Relaxed point defects in Lu5Pt2In (I4/mcm)

Each is one defect in a periodic cell, named by the atoms that it adds and removes. Nearby atoms may have rearranged, and its site needn't be the most stable one. Unless it was free, the lattice is the bulk crystal's, which may come from another functional.

One interstitial H atom (HIn2Lu10Pt4), relaxed in r2SCAN with the lattice free:
17
Lattice="-7.6487 0 0 -7.6487 -7.6487 0 19.1218 19.1218 6.5639" pbc="T T T"
Lu -2.546 -1.049 1.831
Lu -4.968 1.372 1.831
Lu -1.119 2.799 1.789
Lu 1.254 5.172 1.789
In 3.892 3.986 3.268
H 3.892 7.81 3.268
In 7.716 7.81 3.268
Lu 2.681 6.6 4.705
Lu 5.103 9.021 4.705
Lu 8.903 10.448 4.747
Lu 6.53 12.821 4.747
Lu 11.541 11.635 6.55
Pt 12.601 14.398 6.541
Lu 15.365 15.459 6.55
Pt 10.48 16.52 6.541
Pt 8.777 12.695 6.559
Pt 14.304 18.223 6.559
